Relaxed crystal structures

CuScS2 (R3m), relaxed in r2SCAN:
{"group": "R3m", "cell": {"a": 3.755, "c": 38.953}, "sites": [["Sc", "3a", 0, 0, 0], ["S", "3a", "1/3", "2/3", 0.0352], ["Cu", "3a", "1/3", "2/3", 0.0926], ["S", "3a", "2/3", "1/3", 0.1146], ["Sc", "3a", 0, 0, 0.1532], ["S", "3a", "1/3", "2/3", 0.1883], ["Cu", "3a", "1/3", "2/3", 0.2427], ["S", "3a", "1/3", "2/3", 0.297]]}

CuTiS2 (P-3m1), relaxed in r2SCAN:
{"group": "P-3m1", "cell": {"a": 3.48, "c": 5.846}, "sites": [["Ti", "1a", 0, 0, 0], ["Cu", "1b", 0, 0, 0.5], ["S", "2d", "1/3", "2/3", 0.2496]]}

NaCu5S6 (R-3m), relaxed in r2SCAN:
{"group": "R-3m", "cell": {"a": 3.767, "c": 49.58}, "sites": [["Na", "3a", 0, 0, 0], ["S", "6c", "1/3", "2/3", 0.0386], ["Cu", "6c", "2/3", "1/3", 0.0464], ["Cu", "6c", "1/3", "2/3", 0.0851], ["S", "6c", 0, 0, 0.1015], ["S", "6c", 0, 0, 0.1433], ["Cu", "3b", 0, 0, 0.5]]}

Na2Cu7S8 (R-3m), relaxed in r2SCAN:
{"group": "R-3m", "cell": {"a": 3.773, "c": 70.202}, "sites": [["Cu", "6c", "2/3", "1/3", 0.0124], ["S", "6c", "1/3", "2/3", 0.0223], ["Na", "6c", 0, 0, 0.0479], ["S", "6c", "2/3", "1/3", 0.0764], ["Cu", "6c", "1/3", "2/3", 0.0812], ["Cu", "6c", "2/3", "1/3", 0.1093], ["S", "6c", 0, 0, 0.1207], ["S", "6c", 0, 0, 0.1501], ["Cu", "3b", 0, 0, 0.5]]}

NaCu4S4 (P-3m1), relaxed in r2SCAN:
{"group": "P-3m1", "cell": {"a": 3.807, "c": 24.423}, "sites": [["Cu", "1a", 0, 0, 0], ["S", "2c", 0, 0, 0.0879], ["Cu", "2d", "1/3", "2/3", 0.0694], ["Na", "2d", "2/3", "1/3", 0.1658], ["S", "2d", "1/3", "2/3", 0.2417], ["Cu", "2c", 0, 0, 0.2566], ["Cu", "2d", "1/3", "2/3", 0.3364], ["S", "2d", "2/3", "1/3", 0.3683], ["S", "2d", "2/3", "1/3", 0.453], ["Cu", "1b", 0, 0, 0.5]]}

CaCu3S4 (P-3m1), relaxed in r2SCAN:
{"group": "P-3m1", "cell": {"a": 3.86, "c": 23.61}, "sites": [["Cu", "1a", 0, 0, 0], ["S", "2c", 0, 0, 0.0891], ["Ca", "2d", "2/3", "1/3", 0.1488], ["S", "2d", "1/3", "2/3", 0.2344], ["Cu", "2c", 0, 0, 0.2506], ["Cu", "2d", "1/3", "2/3", 0.3326], ["S", "2d", "2/3", "1/3", 0.3641], ["S", "2d", "2/3", "1/3", 0.4519], ["Cu", "1b", 0, 0, 0.5]]}

Ca2Cu7S8 (R-3m), no spin, relaxed in r2SCAN:
{"group": "R-3m", "cell": {"a": 3.832, "c": 67.914}, "sites": [["Cu", "6c", "2/3", "1/3", 0.012], ["S", "6c", "1/3", "2/3", 0.0233], ["Ca", "6c", 0, 0, 0.0484], ["S", "6c", "2/3", "1/3", 0.0738], ["Cu", "6c", "1/3", "2/3", 0.0832], ["Cu", "6c", "2/3", "1/3", 0.1088], ["S", "6c", 0, 0, 0.1189], ["S", "6c", 0, 0, 0.1498], ["Cu", "3b", 0, 0, 0.5]]}
